Relaxed crystal structures

Mg2ZnP2 (P3m1), relaxed in r2SCAN:
{"group": "P3m1", "cell": {"a": 4.015, "c": 6.551}, "sites": [["Mg", "1a", 0, 0, 0], ["Mg", "1b", "1/3", "2/3", 0.3596], ["Zn", "1c", "2/3", "1/3", 0.7272], ["P", "1a", 0, 0, 0.6099], ["P", "1c", "2/3", "1/3", 0.1335]]}

SrCaMgP2 (Cmc21), relaxed in r2SCAN:
{"group": "Cmc2_1", "cell": {"a": 4.27, "b": 16.598, "c": 7.032}, "sites": [["Sr", "4a", 0, 0.2006, 0], ["Ca", "4a", 0, 0.0309, 0.3169], ["Mg", "4a", 0, 0.4053, 0.1568], ["P", "4a", 0, 0.168, 0.5632], ["P", "4a", 0, 0.4433, 0.5231]]}

Mg2ZnP2 (Ibca), relaxed in r2SCAN:
{"group": "Ibca", "cell": {"a": 11.943, "b": 11.911, "c": 11.447}, "sites": [["Zn", "16f", 0.3822, 0.14, 0.3768], ["Mg", "16f", 0.3811, 0.3841, 0.1462], ["Mg", "16f", 0.1452, 0.3782, 0.3923], ["P", "8b", 0.25, 0.25, 0.25], ["P", "8c", 0.9738, 0, 0.25], ["P", "8d", 0.25, 0.9723, 0], ["P", "8e", 0, 0.25, 0.9954]]}
